Relaxed surfaces of Ag5CuV2O8 (P1)

Miller indices refer to the conventional cell with roughly a = 5.5 Å, b = 10.0 Å, c = 10.1 Å, alpha = 88.8°, beta = 112.8°, gamma = 62.8°. A slab's termination, or an adsorbate's site, needn't be the most stable one. Unless it was free, the lattice is the bulk crystal's, which may come from another functional.

A (12-1) slab (30 Ag, 6 Cu, 48 O and 12 V atoms), relaxed in r2SCAN with the first 35 atoms held:
96
Lattice="9.4961 0 0 -0.9997 10.9282 0 0 0 27.4694" pbc="T T F"
O 6.309 0.042 11.586
O 7.749 2.58 11.577
Ag 1.773 6.754 11.573
O 5.592 5.479 11.793
Ag 2.49 1.545 11.912
O 2.676 10.26 12.007
Ag 8.336 0.245 12.33
O 2.899 4.889 12.339
Ag 7.699 5.743 12.436
V 4.232 10.243 12.723
V 4.526 4.764 12.929
O 4.783 8.61 12.98
O 0.845 0.382 13.061
O 4.979 3.105 13.152
Cu 1.546 3.912 13.226
O 0.238 5.772 13.244
Ag 1.162 9.296 13.258
Ag 7.474 3.004 13.734
Ag 6.962 8.469 13.732
O 5.205 0.201 14.212
Ag 3.278 7.644 14.176
Cu 3.877 2.076 14.256
O 0.457 2.896 14.347
O 4.62 5.633 14.431
O -0.351 8.312 14.454
V 0.918 1.239 14.568
V 0.214 6.686 14.719
Ag 7.242 0.245 15.014
Ag 6.636 5.773 15.133
O 2.545 1.097 15.17
O 1.773 6.7 15.412
O 9.336 0.512 15.688
O 7.212 3.429 15.892
O 8.653 5.966 15.883
Ag 2.677 10.141 15.879
O 4.827 1.864 7.533
O 4.455 7.744 7.464
O 1.798 6.999 7.846
Ag 0.962 9.172 7.836
O 2.17 0.909 7.95
Ag 6.412 7.779 8.065
Ag 6.772 2.081 8.229
V 3.398 6.902 8.483
V 3.754 1.128 8.61
O 3.978 5.268 8.687
O 8.408 7.903 8.652
Cu 0.668 0.405 8.87
O 8.753 2.186 8.943
Ag 0.301 5.91 8.951
O 3.414 10.488 9.015
Ag 6.021 4.943 9.347
Ag 5.624 10.284 9.339
Ag 2.464 4.212 9.812
O 8.153 4.829 9.908
O 7.894 10.398 9.88
O 3.659 2.117 10.064
O 3.334 7.673 10.062
Cu 2.185 9.537 10.097
V 8.488 8.764 10.162
V 8.76 3.227 10.322
Ag 5.389 7.704 10.762
O 0.608 8.699 10.781
Ag 5.67 2.322 10.863
O 0.834 3.329 10.962
O 7.488 8.031 11.341
O 6.541 8.866 16.124
Ag 3.366 4.946 16.183
O 4.61 2.726 16.418
Ag -0.218 3.705 16.584
Ag -0.811 9.216 16.716
O 3.883 8.287 16.751
V 6.177 2.732 17.08
V 5.511 8.226 17.336
O 6.703 1.086 17.411
Ag 2.862 1.754 17.437
O 1.762 3.904 17.399
Cu 2.391 7.432 17.543
O 1.229 9.312 17.558
O 6.061 6.581 17.694
Ag 8.787 1.051 18.064
Ag 8.406 6.673 18.139
Cu 4.709 5.622 18.522
O 1.154 6.435 18.529
Ag 5.156 0.186 18.62
O 6.21 3.638 18.576
O 1.308 0.856 18.693
O 5.626 9.189 18.754
V 1.734 4.838 18.88
V 1.031 10.229 19.06
Ag 8.205 3.852 19.24
Ag 7.597 9.242 19.406
O 3.389 4.776 19.495
Ag 4.241 2.682 19.607
O 2.546 10.532 19.775
O 0.643 4.117 19.941
O 0.02 9.372 20.113

A (12-1) slab (30 Ag, 6 Cu, 48 O and 12 V atoms), relaxed in r2SCAN with the first 36 atoms held:
96
Lattice="9.4961 0 0 -0.9997 10.9282 0 0 0 27.2878" pbc="T T F"
O 7.433 8.054 11.395
O 6.309 0.042 11.6
O 7.749 2.58 11.59
Ag 1.773 6.754 11.586
O 5.592 5.479 11.806
Ag 2.49 1.545 11.925
O 2.676 10.26 12.02
Ag 8.336 0.245 12.344
O 2.899 4.889 12.352
Ag 7.699 5.743 12.449
V 4.232 10.243 12.736
V 4.526 4.764 12.942
O 4.783 8.61 12.993
O 0.845 0.382 13.075
O 4.979 3.105 13.166
Cu 1.546 3.912 13.24
O 0.238 5.772 13.257
Ag 1.162 9.296 13.271
Ag 7.474 3.004 13.747
Ag 6.962 8.469 13.746
O 5.205 0.201 14.226
Ag 3.278 7.644 14.189
Cu 3.877 2.076 14.269
O 0.457 2.896 14.36
O 4.62 5.633 14.445
O -0.351 8.312 14.467
V 0.918 1.239 14.581
V 0.214 6.686 14.733
Ag 7.242 0.245 15.027
Ag 6.636 5.773 15.146
O 2.545 1.097 15.183
O 1.773 6.7 15.426
O 9.336 0.512 15.702
O 7.212 3.429 15.906
O 8.653 5.966 15.897
Ag 2.677 10.141 15.892
O 4.461 7.578 7.293
Ag 5.944 9.02 7.404
O 4.546 1.919 7.506
O 6.947 10.83 7.671
O 1.797 6.837 7.769
Ag 0.849 9.015 7.823
Ag 1.121 3.261 7.92
Ag 6.614 2.093 8.048
O 1.847 1.101 8.077
Cu 0.121 0.318 8.306
V 3.436 6.839 8.381
V 3.535 1.188 8.622
O 4.024 5.214 8.687
O 8.473 7.996 8.779
O 8.642 2.466 8.872
Ag 0.253 5.904 8.886
O 3.142 10.544 8.943
Ag 6.044 4.961 9.384
Ag 5.78 10.663 9.525
O 3.406 7.702 9.901
Ag 2.544 4.329 9.986
O 8.157 4.962 10.039
O 3.624 2.148 10.099
Cu 2.136 9.487 10.076
O 8.346 10.454 10.127
V 8.576 8.754 10.288
V 8.726 3.332 10.372
Ag 5.438 7.832 10.598
Ag 5.673 2.352 10.817
O 0.717 8.538 10.903
O 0.817 3.388 10.992
Ag 3.238 4.728 15.974
O 6.424 8.868 16.061
O 4.612 2.677 16.43
Ag -0.252 3.662 16.609
Ag 8.555 9.192 16.653
O 3.827 8.281 16.777
V 6.168 2.759 17.129
O 1.75 3.775 17.332
V 5.481 8.198 17.333
O 1.185 9.182 17.344
Cu 2.393 7.351 17.507
O 6.651 1.145 17.576
Ag 3.046 1.766 17.634
O 6.018 6.546 17.62
Ag 8.77 1.003 18.125
Ag 8.413 6.763 18.143
Cu 4.743 5.446 18.429
O 6.157 3.816 18.502
O 1.165 6.353 18.453
O 1.39 0.783 18.569
Ag 4.018 10.804 18.621
O 5.679 9.111 18.745
V 1.725 4.735 18.819
V 0.939 10.1 18.79
Ag 8.149 3.934 19.218
Ag 7.893 9.311 19.331
O 3.341 4.729 19.363
O 2.269 10 19.765
O 0.616 4.05 19.896

A (011) slab (40 Ag, 8 Cu, 64 O and 16 V atoms), relaxed in r2SCAN with the first 48 atoms held:
128
Lattice="11.1049 0 0 -2.4959 11.2623 0 0 0 28.8506" pbc="T T F"
O 0.594 0.82 12.556
O 6.147 0.82 12.556
O 1.698 10.055 12.594
O 7.25 10.055 12.594
V -2.152 10.385 12.603
V 3.401 10.385 12.603
Ag 2.594 2.201 12.669
Ag 8.146 2.201 12.669
O 4.595 3.598 12.801
O 10.148 3.598 12.801
V -0.686 5.291 12.761
V 4.866 5.291 12.761
O 1.025 5.599 12.777
O 6.577 5.599 12.777
Ag 1.783 7.746 12.804
Ag 7.336 7.746 12.804
O 4.102 6.012 14.14
O 9.654 6.012 14.14
O -1.507 9.756 14.093
O 4.046 9.756 14.093
Cu -1.402 7.877 14.246
Cu 4.15 7.877 14.246
Ag 0.046 2.47 14.426
Ag 5.598 2.47 14.426
Ag 1.982 4.626 14.424
Ag 7.535 4.626 14.424
O 3.412 1.292 14.622
O 8.965 1.292 14.622
Ag 0.836 10.4 14.823
Ag 6.388 10.4 14.823
O 0.699 8.225 15.02
O 6.252 8.225 15.02
V 2.719 1.948 16.078
V 8.271 1.948 16.078
O 3.01 3.652 16.056
O 8.563 3.652 16.056
O 1.021 1.603 16.185
O 6.574 1.603 16.185
Ag -0.656 4.796 16.252
Ag 4.897 4.796 16.252
O 3.189 8.007 16.329
O 8.742 8.007 16.329
Ag -1.922 10.434 16.261
Ag 3.631 10.434 16.261
V 1.498 7.638 16.417
V 7.051 7.638 16.417
O 1.236 5.932 16.459
O 6.788 5.932 16.459
O 1.697 7.13 7.334
O 7.249 7.13 7.334
Ag 1.627 5.081 7.653
Ag 7.179 5.081 7.653
Ag 3.782 7.189 7.761
Ag 9.335 7.189 7.761
O 1.596 3.067 7.894
O 7.148 3.067 7.894
O 1.635 9.618 8.73
O 7.188 9.618 8.73
V 1.274 7.985 8.861
V 6.826 7.985 8.861
Ag -2.23 10.849 9.138
Ag 3.322 10.849 9.138
V 2.377 2.403 9.245
V 7.93 2.403 9.245
O 4.075 2.769 9.224
O 9.628 2.769 9.224
O -0.4 7.726 9.207
O 5.153 7.726 9.207
O 2.092 0.707 9.281
O 7.645 0.707 9.281
Ag -0.761 4.875 9.308
Ag 4.791 4.875 9.308
O 2.117 7.382 10.223
O 7.669 7.382 10.223
Ag 1.915 5.227 10.532
Ag 7.468 5.227 10.532
O 1.697 3.079 10.715
O 7.249 3.079 10.715
Ag 0.742 10.907 10.821
Ag 6.294 10.907 10.821
Ag 5.096 1.865 10.928
Ag 10.648 1.865 10.928
Cu -1.419 7.811 11.138
Cu 4.133 7.811 11.138
O -1.352 9.667 11.25
O 4.2 9.667 11.25
O 4.216 5.927 11.286
O 9.769 5.927 11.286
O 3.489 1.358 17.491
O 9.041 1.358 17.491
Ag 0.784 10.477 17.686
Ag 6.336 10.477 17.686
O 0.752 8.344 17.82
O 6.305 8.344 17.82
Ag 2.314 4.892 18.053
Ag 7.866 4.892 18.053
Ag -1.343 7.143 18.107
Ag 4.209 7.143 18.107
Cu 0.038 1.742 18.254
Cu 5.59 1.742 18.254
O 0.149 3.611 18.303
O 5.701 3.611 18.303
O -2.412 11.112 18.393
O 3.14 11.112 18.393
O 3.29 4.027 19.747
O 8.842 4.027 19.747
V -0.551 4.342 19.73
V 5.001 4.342 19.73
O -0.204 6.043 19.669
O 5.348 6.043 19.669
Ag 1.76 7.114 19.706
Ag 7.312 7.114 19.706
Ag 2.518 1.923 19.781
Ag 8.071 1.923 19.781
V -1.902 10.522 19.945
V 3.65 10.522 19.945
O -0.221 10.907 20.046
O 5.331 10.907 20.046
O 3.273 8.839 20.061
O 8.826 8.839 20.061
Ag 1.176 9.519 20.881
Ag 6.729 9.519 20.881
Cu -0.035 1.851 21.045
Cu 5.518 1.851 21.045
O 0.149 3.64 21.11
O 5.701 3.64 21.11
O 5.325 0.064 21.239
O 10.878 0.064 21.239

A (-122) slab (40 Ag, 8 Cu, 64 O and 16 V atoms), relaxed in r2SCAN with the first 64 atoms held:
128
Lattice="11.7546 0 0 0.6073 14.1628 0 0 0 26.3603" pbc="T T F"
O 7.989 0.115 11.027
O 2.662 7.412 10.994
O 11.295 11.994 11.2
O 7.646 3.828 11.31
O 5.164 5.124 11.253
O 5.274 2.32 11.478
O 11.361 9.152 11.507
O 1.961 10.59 11.502
Ag 9.173 1.827 11.625
V 0.211 3.501 11.7
Ag 3.082 5.054 11.74
Cu 3.508 8.898 11.736
V 6.281 10.314 11.729
Ag 12.03 7.067 11.84
Ag 9.19 11.988 11.804
Ag 6.446 14.145 11.845
Ag 12.324 14.154 11.822
Ag 3.098 2.159 11.862
V 6.027 3.789 11.948
Cu 8.771 5.211 11.933
Ag 9.246 9.093 11.945
Ag 6.533 6.849 11.981
V 12.077 10.654 11.978
Ag 3.111 12.334 12.067
O 10.332 3.589 12.206
O 0.957 4.985 12.171
O 7.014 11.793 12.191
O 7.165 8.991 12.429
O 4.662 10.264 12.35
O 0.988 2.146 12.452
O 4.282 14.042 12.649
O 9.639 6.686 12.683
O 6.015 3.893 13.678
O 11.949 10.759 13.712
O 8.517 1.606 13.937
O 2.894 8.475 13.884
O 10.999 0.309 13.994
O 2.959 5.633 14.191
O 5.313 7.071 14.186
O 9.234 12.964 14.163
Ag 1.378 12.471 14.309
Ag 6.435 1.535 14.424
Cu 6.861 5.379 14.42
V 9.634 6.795 14.413
V 4.171 14.144 14.384
Ag 3.628 3.548 14.525
Ag 0.788 8.469 14.488
Ag 3.923 10.635 14.506
Ag 9.798 10.626 14.53
Ag 7.058 12.803 14.546
V 9.38 0.27 14.632
Cu 0.369 1.692 14.617
Ag 0.844 5.574 14.629
Ag 9.886 3.33 14.665
V 3.676 7.135 14.663
Ag 6.464 8.815 14.751
O 1.93 0.07 14.89
O 4.31 1.466 14.855
O 10.367 8.274 14.876
O 8.015 6.745 15.034
O 10.518 5.472 15.114
O 4.948 12.789 15.136
O 7.635 10.523 15.333
O 1.237 3.167 15.367
O 8.429 6.913 7.358
O 2.795 13.95 7.441
O 9.614 0.096 8.593
O 1.806 8.653 8.627
O 7.273 1.577 8.72
O 4.273 7.315 8.666
O 7.837 12.796 8.803
O 1.913 5.759 8.871
V 8.565 7.082 8.945
Ag 5.596 5.421 9.005
Ag 11.471 8.597 8.99
V 2.886 14.077 9.028
Ag 5.16 1.549 9.083
Ag 8.454 3.563 9.114
Ag 2.59 3.664 9.226
Ag 11.5 5.702 9.248
Ag 8.615 10.707 9.237
V 8.003 0.109 9.272
Ag 10.847 1.751 9.256
V 2.654 7.295 9.256
O 9.375 8.646 9.335
Ag 3.242 10.383 9.346
Ag 5.781 12.725 9.272
O 3.056 1.504 9.433
Cu 5.37 8.624 9.423
O 9.376 5.599 9.597
O 6.967 7.172 9.63
O 3.737 12.624 9.677
Cu 11.085 13.053 9.694
O 1.273 14.006 9.69
O 0.251 3.37 9.968
O 6.24 10.178 9.998
O 9.428 0.402 16.369
O 3.613 7.262 16.398
O 3.212 10.775 16.642
Cu 5.15 11.735 16.649
O 6.282 5.008 16.688
O 0.758 12.159 16.709
O 8.707 3.45 16.821
O 0.821 9.112 16.924
Cu 10.303 1.935 16.988
O 6.295 1.969 17.015
Ag 0.714 0.191 17.069
V 1.262 3.299 17.107
Ag 4.161 4.918 17.083
Ag 1.3 6.948 17.136
Ag 4.778 8.878 17.111
V 7.624 10.519 17.089
Ag 10.464 12.051 17.102
Ag 7.636 14.07 17.122
Ag 7.163 7.07 17.201
Ag 10.469 9.071 17.264
V 1.611 10.695 17.33
Ag 4.202 2.014 17.366
V 7.079 3.546 17.412
Ag 10.094 5.189 17.378
O 1.993 4.838 17.481
O 8.355 9.049 17.631
O 8.405 11.99 17.564
O 2.114 1.942 17.736
O 11.404 3.261 17.715
O 6.013 10.54 17.766
O 1.732 10.806 18.916
O 7.116 3.752 19.001

A (11-2) slab (30 Ag, 6 Cu, 48 O and 12 V atoms), relaxed in r2SCAN with the first 38 atoms held:
96
Lattice="8.8905 0 0 1.4395 11.6661 0 0 0 28.3683" pbc="T T F"
Ag 1.957 8.406 11.841
O 8.32 8.763 11.914
Ag 4.861 7.531 12.038
O 1.418 6.281 12.177
Ag 7.772 6.637 12.218
Ag 4.149 2.08 12.294
Ag 7.426 0.958 12.424
O 6.985 4.609 12.471
O 3.96 5.233 12.73
O 1.912 1.128 12.994
V 2.694 11.225 13.13
V 2.347 5.427 13.338
O 5.34 0.554 13.571
O 1.607 3.887 13.638
O 9.956 11.296 13.742
Cu 5.131 4.214 13.77
Ag 6.113 10.205 13.834
O 5.49 8.141 14.074
Ag 8.303 3.413 14.179
Ag 9.005 9.247 14.197
O 3.642 10.386 14.308
Ag 3.011 8.333 14.54
Cu 2.576 2.605 14.633
O 8.054 7.184 14.62
O 6.119 2.959 14.777
O 2.358 6.317 14.831
V 5.358 1.421 15.073
V 6.427 7.274 15.236
O 5.733 5.713 15.361
O 3.747 1.608 15.686
O 0.726 2.214 15.897
Ag 9.131 5.872 15.941
Ag 8.815 0.192 16.149
O 6.287 0.548 16.222
Ag 4.268 10.983 16.347
O 9.715 9.732 16.486
Ag 7.178 10.089 16.527
Ag 3.556 5.532 16.603
O 4.52 6.362 7.534
Ag 3.445 4.547 7.568
O 2.215 2.859 7.857
O 3.975 9.012 8.054
O 1.86 7.028 8.236
Ag 5.574 10.504 8.252
O 4.508 1.452 8.426
V 3.582 7.445 8.452
Ag 9.063 8.021 8.745
V 2.954 1.912 9.024
O 7.208 8.797 9.252
O 2.048 0.444 9.439
Ag 1.015 5.347 9.4
Ag 6.514 6.745 9.468
Cu 5.662 0.651 9.57
O 6.075 4.714 9.817
Ag 8.881 0.112 9.984
O 3.94 7.167 10.142
O 8.693 3.83 10.307
Ag 3.723 4.917 10.338
O 8.273 11.135 10.402
O 3.047 2.837 10.501
Cu 4.521 10.983 10.564
V 7.404 9.661 10.773
V 7.053 3.849 10.894
O 6.414 2.238 10.987
O 5.836 9.972 11.416
Ag 0.869 2.476 11.613
O 2.78 10.38 11.615
Ag 6.785 4.453 16.715
O 6.37 8.091 16.754
O 1.387 4.516 17.276
V 0.635 3.005 17.442
O 3.329 8.741 17.373
V 1.663 8.894 17.748
Ag 3.979 2.067 18.042
O 7.915 3.269 18.045
O 4.714 4.144 17.993
O 0.958 7.271 17.985
Cu 4.749 7.898 18.313
Ag 7.769 6.703 18.415
O 4.723 11.614 18.361
Ag 6.932 1.475 18.485
O 1.411 2.066 18.691
O 7.486 11.33 18.905
Ag 2.283 11.661 18.902
Cu 2.154 6.267 18.968
O 5.751 6.468 19.141
O 1.42 9.721 19.236
V 4.867 5.021 19.495
V 5.891 11.005 19.513
Ag 8.135 9.187 19.64
O 5.804 9.3 19.6
Ag 2.363 3.446 20.012
O 3.252 5.403 20.143
O 5.656 4.04 20.604
Ag 4.904 2.104 20.788
O 4.239 0.147 20.995
